Relaxed structures: P-6m2 WN(10-12) on Fm-3m CaS(100)

2 cells of WN(10-12) on 2 of CaS(100), with [10-1-1] along [001]; the film is strained by −0.1% and −0.5% in the plane and +0.5% along its normal. The learned potential PET-MAD placed the film on the substrate, for up to three pairs of terminations. DFT then relaxed up to 6 Å on each side of the interface, with the rest of the substrate held and the rest of the film rigid, and the same atoms of each slab alone.

The interface (14 Ca, 20 N, 14 S and 20 W atoms), relaxed in r2SCAN+rVV10:
68
Lattice="4.0193 4.0193 0 -4.0193 4.0193 0 0 0 44.8" pbc="T T F"
S -2.006 2.008 6.877
S -2.006 6.027 6.877
Ca -4.016 4.017 6.958
Ca 0.003 4.017 6.958
Ca -2.007 2.009 9.717
Ca -2.007 6.028 9.717
S -4.019 4.019 9.752
S 0 4.019 9.752
Ca 0 0 12.575
S -2.01 2.01 12.575
S 2.01 2.01 12.575
Ca 0 4.019 12.575
S 0 0 15.417
Ca -2.01 2.01 15.417
Ca 2.01 2.01 15.417
S 0 4.019 15.417
Ca 0 0 18.259
S -2.01 2.01 18.259
S 2.01 2.01 18.259
Ca 0 4.019 18.259
Ca -1.984 2.019 21.037
S 0.038 4.035 21.138
Ca -2.052 5.965 21.127
S -0.039 7.982 21.055
S -1.886 2.126 23.756
Ca -0.147 7.88 23.828
S -2.125 5.854 24.049
Ca 0.192 4.144 24.073
W -1.391 2.499 26.083
W 0.871 0.986 26.312
N 0.751 3.111 27.007
N -1.177 5.178 27.083
W 2.246 4.515 27.404
W 0.246 6.596 27.427
N 0.197 0.486 28.265
N -1.783 2.496 28.264
W 1.746 2.032 28.636
W -0.284 4.032 28.567
N 1.695 3.992 29.513
N -0.295 6.009 29.503
W -0.796 1.477 29.899
W -2.792 3.478 29.899
N 1.216 1.474 30.696
N -0.802 3.484 30.697
W 0.715 5.015 31.132
W 2.75 3.021 31.167
N 2.736 5.014 31.978
N 0.727 7.024 31.978
W 0.228 2.506 32.395
W -1.782 4.515 32.395
N 2.246 2.514 33.218
N 0.236 4.524 33.218
W 3.774 4.042 33.636
W 1.764 6.052 33.636
N -0.248 2.03 34.506
N -2.258 4.04 34.506
W 1.237 3.516 34.844
W -0.773 5.525 34.844
N 3.255 3.522 35.62
N 1.245 5.532 35.62
W 0.779 1.052 36.19
W -1.23 3.061 36.19
N 0.76 3.042 36.818
N -1.25 5.052 36.818
W 2.233 4.519 37.248
W 0.224 6.529 37.248
N 0.017 0.295 37.98
N -1.992 2.305 37.98

The strained slab of P-6m2 WN(10-12) alone (20 N and 20 W atoms), relaxed in r2SCAN+rVV10:
40
Lattice="4.0193 4.0193 0 -4.0193 4.0193 0 0 0 25.6" pbc="T T F"
W 0.669 0.898 6.983
W -1.341 2.908 6.983
N 0.753 3 7.65
N -1.257 5.009 7.65
W 2.189 4.438 8.027
W 0.179 6.448 8.027
N 0.132 0.371 8.86
N -1.878 2.381 8.86
W 1.702 1.94 9.264
W -0.308 3.949 9.264
N 1.686 3.934 10.149
N -0.323 5.944 10.149
W -0.832 1.416 10.526
W -2.841 3.426 10.526
N 1.18 1.417 11.312
N -0.83 3.427 11.312
W 2.705 2.942 11.802
W 0.695 4.952 11.802
N 2.713 4.96 12.614
N 0.703 6.969 12.614
W 0.204 2.451 13.032
W -1.805 4.461 13.032
N 2.222 2.46 13.855
N 0.213 4.469 13.855
W 3.75 3.988 14.272
W 1.741 5.997 14.272
N -0.272 1.976 15.142
N -2.281 3.985 15.142
W 1.213 3.461 15.481
W -0.796 5.471 15.481
N 3.232 3.468 16.256
N 1.222 5.477 16.256
W 0.756 0.997 16.826
W -1.254 3.007 16.826
N 0.737 2.988 17.455
N -1.273 4.998 17.455
W 2.21 4.465 17.884
W 0.2 6.474 17.884
N -0.006 0.241 18.617
N -2.016 2.251 18.617
